Relaxed structures: Be3ZnSe4

Hydrostatic pressure was applied to Be3ZnSe4. The atoms and the lattice relaxed at each pressure.

Be3ZnSe4 (P-43m), relaxed in HSE06 (our DFT code):
{"group": "P-43m", "cell": {"a": 5.29}, "sites": [["Be", "3c", 0, 0.5, 0.5], ["Se", "4e", 0.2628, 0.2628, 0.2628], ["Zn", "1a", 0, 0, 0]]}

Be3ZnSe4 (P-43m), relaxed in optB88-vdW (VASP):
{"group": "P-43m", "cell": {"a": 5.322}, "sites": [["Be", "3c", 0, 0.5, 0.5], ["Se", "4e", 0.2628, 0.2628, 0.2628], ["Zn", "1a", 0, 0, 0]]}

Be3ZnSe4 (P-43m), relaxed in vdW-DF3-opt1 (Quantum ESPRESSO):
{"group": "P-43m", "cell": {"a": 5.275}, "sites": [["Be", "3c", 0, 0.5, 0.5], ["Se", "4e", 0.2623, 0.2623, 0.2623], ["Zn", "1a", 0, 0, 0]]}

Be3ZnSe4 (P-43m), relaxed in LAK (VASP):
{"group": "P-43m", "cell": {"a": 5.348}, "sites": [["Be", "3c", 0, 0.5, 0.5], ["Se", "4e", 0.2623, 0.2623, 0.2623], ["Zn", "1a", 0, 0, 0]]}

Be3ZnSe4 (P-43m), at 2.5 GPa, relaxed in HSE06 (our DFT code):
{"group": "P-43m", "cell": {"a": 5.235}, "sites": [["Be", "3c", 0, 0.5, 0.5], ["Se", "4e", 0.263, 0.263, 0.263], ["Zn", "1a", 0, 0, 0]]}

Be3ZnSe4 (P-43m), at 2.5 GPa, relaxed in PBEsol (our DFT code):
{"group": "P-43m", "cell": {"a": 5.205}, "sites": [["Be", "3c", 0, 0.5, 0.5], ["Se", "4e", 0.2626, 0.2626, 0.2626], ["Zn", "1a", 0, 0, 0]]}

Be3ZnSe4 (P-43m), at 2.5 GPa, relaxed in r2SCAN (our DFT code):
{"group": "P-43m", "cell": {"a": 5.238}, "sites": [["Be", "3c", 0, 0.5, 0.5], ["Se", "4e", 0.2621, 0.2621, 0.2621], ["Zn", "1a", 0, 0, 0]]}

Be3ZnSe4 (P-43m), at 2.5 GPa, relaxed in optB88-vdW (VASP):
{"group": "P-43m", "cell": {"a": 5.264}, "sites": [["Be", "3c", 0, 0.5, 0.5], ["Se", "4e", 0.263, 0.263, 0.263], ["Zn", "1a", 0, 0, 0]]}

Be3ZnSe4 (P-43m), at 2.5 GPa, relaxed in vdW-DF3-opt1 (Quantum ESPRESSO):
{"group": "P-43m", "cell": {"a": 5.221}, "sites": [["Be", "3c", 0, 0.5, 0.5], ["Se", "4e", 0.2626, 0.2626, 0.2626], ["Zn", "1a", 0, 0, 0]]}

Be3ZnSe4 (P-43m), at 2.5 GPa, relaxed in LAK (VASP):
{"group": "P-43m", "cell": {"a": 5.287}, "sites": [["Be", "3c", 0, 0.5, 0.5], ["Se", "4e", 0.2627, 0.2627, 0.2627], ["Zn", "1a", 0, 0, 0]]}

Be3ZnSe4 (P-43m), at 5 GPa, relaxed in HSE06 (our DFT code):
{"group": "P-43m", "cell": {"a": 5.187}, "sites": [["Be", "3c", 0, 0.5, 0.5], ["Se", "4e", 0.2632, 0.2632, 0.2632], ["Zn", "1a", 0, 0, 0]]}

Be3ZnSe4 (P-43m), at 5 GPa, relaxed in PBEsol (our DFT code):
{"group": "P-43m", "cell": {"a": 5.157}, "sites": [["Be", "3c", 0, 0.5, 0.5], ["Se", "4e", 0.2628, 0.2628, 0.2628], ["Zn", "1a", 0, 0, 0]]}

Be3ZnSe4 (P-43m), at 5 GPa, relaxed in r2SCAN (our DFT code):
{"group": "P-43m", "cell": {"a": 5.19}, "sites": [["Be", "3c", 0, 0.5, 0.5], ["Se", "4e", 0.2623, 0.2623, 0.2623], ["Zn", "1a", 0, 0, 0]]}

Be3ZnSe4 (P-43m), at 5 GPa, relaxed in optB88-vdW (VASP):
{"group": "P-43m", "cell": {"a": 5.214}, "sites": [["Be", "3c", 0, 0.5, 0.5], ["Se", "4e", 0.2632, 0.2632, 0.2632], ["Zn", "1a", 0, 0, 0]]}

Be3ZnSe4 (P-43m), at 5 GPa, relaxed in vdW-DF3-opt1 (Quantum ESPRESSO):
{"group": "P-43m", "cell": {"a": 5.173}, "sites": [["Be", "3c", 0, 0.5, 0.5], ["Se", "4e", 0.2628, 0.2628, 0.2628], ["Zn", "1a", 0, 0, 0]]}

Be3ZnSe4 (P-43m), at 5 GPa, relaxed in LAK (VASP):
{"group": "P-43m", "cell": {"a": 5.24}, "sites": [["Be", "3c", 0, 0.5, 0.5], ["Se", "4e", 0.2629, 0.2629, 0.2629], ["Zn", "1a", 0, 0, 0]]}

Be3ZnSe4 (P-43m), at 7.5 GPa, relaxed in HSE06 (our DFT code):
{"group": "P-43m", "cell": {"a": 5.144}, "sites": [["Be", "3c", 0, 0.5, 0.5], ["Se", "4e", 0.2634, 0.2634, 0.2634], ["Zn", "1a", 0, 0, 0]]}

Be3ZnSe4 (P-43m), at 7.5 GPa, relaxed in PBEsol (our DFT code):
{"group": "P-43m", "cell": {"a": 5.115}, "sites": [["Be", "3c", 0, 0.5, 0.5], ["Se", "4e", 0.263, 0.263, 0.263], ["Zn", "1a", 0, 0, 0]]}

Be3ZnSe4 (P-43m), at 7.5 GPa, relaxed in r2SCAN (our DFT code):
{"group": "P-43m", "cell": {"a": 5.147}, "sites": [["Be", "3c", 0, 0.5, 0.5], ["Se", "4e", 0.2625, 0.2625, 0.2625], ["Zn", "1a", 0, 0, 0]]}

Be3ZnSe4 (P-43m), at 7.5 GPa, relaxed in optB88-vdW (VASP):
{"group": "P-43m", "cell": {"a": 5.168}, "sites": [["Be", "3c", 0, 0.5, 0.5], ["Se", "4e", 0.2634, 0.2634, 0.2634], ["Zn", "1a", 0, 0, 0]]}

Be3ZnSe4 (P-43m), at 7.5 GPa, relaxed in vdW-DF3-opt1 (Quantum ESPRESSO):
{"group": "P-43m", "cell": {"a": 5.13}, "sites": [["Be", "3c", 0, 0.5, 0.5], ["Se", "4e", 0.263, 0.263, 0.263], ["Zn", "1a", 0, 0, 0]]}

Be3ZnSe4 (P-43m), at 7.5 GPa, relaxed in LAK (VASP):
{"group": "P-43m", "cell": {"a": 5.197}, "sites": [["Be", "3c", 0, 0.5, 0.5], ["Se", "4e", 0.263, 0.263, 0.263], ["Zn", "1a", 0, 0, 0]]}

Be3ZnSe4 (P-43m), at 10 GPa, relaxed in HSE06 (our DFT code):
{"group": "P-43m", "cell": {"a": 5.105}, "sites": [["Be", "3c", 0, 0.5, 0.5], ["Se", "4e", 0.2636, 0.2636, 0.2636], ["Zn", "1a", 0, 0, 0]]}

Be3ZnSe4 (P-43m), at 10 GPa, relaxed in PBEsol (our DFT code):
{"group": "P-43m", "cell": {"a": 5.076}, "sites": [["Be", "3c", 0, 0.5, 0.5], ["Se", "4e", 0.2632, 0.2632, 0.2632], ["Zn", "1a", 0, 0, 0]]}

Be3ZnSe4 (P-43m), at 10 GPa, relaxed in optB88-vdW (VASP):
{"group": "P-43m", "cell": {"a": 5.128}, "sites": [["Be", "3c", 0, 0.5, 0.5], ["Se", "4e", 0.2636, 0.2636, 0.2636], ["Zn", "1a", 0, 0, 0]]}

Be3ZnSe4 (P-43m), at 10 GPa, relaxed in vdW-DF3-opt1 (Quantum ESPRESSO):
{"group": "P-43m", "cell": {"a": 5.091}, "sites": [["Be", "3c", 0, 0.5, 0.5], ["Se", "4e", 0.2632, 0.2632, 0.2632], ["Zn", "1a", 0, 0, 0]]}

Be3ZnSe4 (P-43m), at 10 GPa, relaxed in LAK (VASP):
{"group": "P-43m", "cell": {"a": 5.157}, "sites": [["Be", "3c", 0, 0.5, 0.5], ["Se", "4e", 0.2632, 0.2632, 0.2632], ["Zn", "1a", 0, 0, 0]]}
